Relaxed structures from a DFT study of the aqueous cleavage of the Si-O bond of Si(CH3)2-O in the ring Si(CH3)2O(SiH2O)2 (a cluster model of a low-k organosilicate) by F⁻; 3 further explicit waters

They can include metastable forms and fragments. Learned potentials proposed many of the starting structures.

The reactants' complex (2 C, 1 F, 16 H, 6 O and 3 Si atoms, charge -1, singlet), relaxed in B3LYP-D4 in a continuum of water:
28
pbc="F F F"
C 0.006 -1.627 -3.023
Si 0.29 -1.033 -1.298
C 1.254 -2.196 -0.242
O 1.044 0.452 -1.348
Si 0.571 1.994 -1.054
O -0.987 1.923 -0.49
Si -2.07 0.669 -0.47
O -1.19 -0.719 -0.576
F -0.001 0.455 2.99
O 2.448 0.568 2.163
O -1.251 -1.703 2.263
O -0.922 2.811 2.403
H -0.538 -2.585 -3.018
H -0.586 -0.895 -3.596
H 0.966 -1.779 -3.544
H 0.721 -3.155 -0.14
H 1.421 -1.779 0.762
H 2.235 -2.397 -0.704
H 1.422 2.604 -0.016
H 0.6 2.776 -2.306
H -2.811 0.69 0.8
H -2.968 0.79 -1.636
H 1.498 0.534 2.473
H 2.52 1.408 1.688
H -0.771 -0.876 2.55
H -1.301 -1.615 1.297
H -0.579 1.904 2.637
H -1.023 2.778 1.438

The products' complex (2 C, 1 F, 16 H, 6 O and 3 Si atoms, charge -1, singlet), relaxed in B3LYP-D4 in a continuum of water:
28
pbc="F F F"
C 3.703 0.061 1.142
Si 2.009 0.239 0.44
C 1.79 1.583 -0.804
O 1.481 -1.202 -0.125
Si 0.609 -2.064 -1.215
O -0.491 -1.131 -1.968
Si -1.845 -0.172 -1.812
O -2.25 0.107 -0.294
F 1.009 0.587 1.703
O -4.74 -0.255 0.563
O -1.394 -1.244 1.849
O -1.396 2.263 1.016
H 4.417 -0.2 0.343
H 4.033 1.006 1.604
H 3.732 -0.732 1.905
H 2.111 2.552 -0.389
H 0.74 1.671 -1.119
H 2.402 1.369 -1.696
H 1.536 -2.586 -2.241
H -0.047 -3.169 -0.484
H -2.915 -0.887 -2.566
H -1.507 1.076 -2.554
H -4.639 -0.586 1.467
H -3.802 -0.123 0.236
H -0.549 -0.816 2.053
H -1.707 -0.769 1.03
H -1.718 1.469 0.5
H -0.571 1.954 1.418

An intermediate (2 C, 1 F, 16 H, 6 O and 3 Si atoms, charge -1, singlet), relaxed in B3LYP-D4 in a continuum of water:
28
pbc="F F F"
C 1.888 0.766 1.715
Si 0.781 -0.368 0.72
C 0.039 -1.939 1.423
O 2.093 -1.203 -0.142
Si 2.294 -1.837 -1.613
O 1.141 -1.207 -2.631
Si -0.054 -0.128 -2.253
O 0.078 0.258 -0.682
F -0.723 0.631 1.6
O -2.998 -0.189 0.509
O -0.962 3.08 0.631
O -2.939 2.103 -1.149
H 2.948 0.484 1.635
H 1.78 1.802 1.353
H 1.599 0.766 2.777
H -0.776 -1.778 2.142
H -0.347 -2.556 0.593
H 0.831 -2.53 1.912
H 2.128 -3.312 -1.615
H 3.629 -1.495 -2.16
H -1.359 -0.767 -2.535
H 0.111 1.087 -3.081
H -2.143 0.075 0.934
H -2.792 -1.003 0.026
H -0.129 3.285 0.18
H -0.826 2.172 1.006
H -3.052 1.252 -0.671
H -2.241 2.55 -0.622

A reactant or product on its own (2 C, 10 H, 3 O and 3 Si atoms, singlet), relaxed in B3LYP-D4 in a continuum of water:
18
pbc="F F F"
C -1.811 -0.753 -1.315
Si -0.518 -0.552 -0.012
C -0.571 -1.838 1.313
O 0.989 -0.556 -0.724
Si 2.221 0.526 -0.805
O 1.743 1.873 0.025
Si 0.34 2.256 0.81
O -0.658 0.959 0.678
H -1.728 0.039 -2.076
H -2.819 -0.704 -0.87
H -1.705 -1.729 -1.816
H -0.432 -2.843 0.882
H 0.223 -1.665 2.058
H -1.544 -1.819 1.831
H 2.48 0.889 -2.212
H 3.427 -0.033 -0.163
H -0.276 3.431 0.163
H 0.639 2.521 2.232

A reactant or product on its own (2 C, 1 F, 11 H, 3 O and 3 Si atoms, singlet), relaxed in B3LYP-D4 in a continuum of water:
20
pbc="F F F"
C 0.358 -2.27 -0.287
Si -0.12 -0.91 0.862
C -0.829 -1.405 2.486
F 1.257 -0.056 1.169
O -1.112 0.169 0.125
Si -1.517 0.987 -1.235
O -0.255 1.912 -1.722
Si 1.17 2.615 -1.307
O 2.322 1.488 -0.967
H 1.087 -2.945 0.19
H 0.808 -1.863 -1.207
H -0.529 -2.862 -0.567
H -0.131 -2.06 3.032
H -1.77 -1.957 2.331
H -1.043 -0.521 3.108
H -2.665 1.856 -0.913
H -1.831 0.037 -2.32
H 0.937 3.485 -0.132
H 1.67 3.362 -2.475
H 2.195 0.938 -0.172
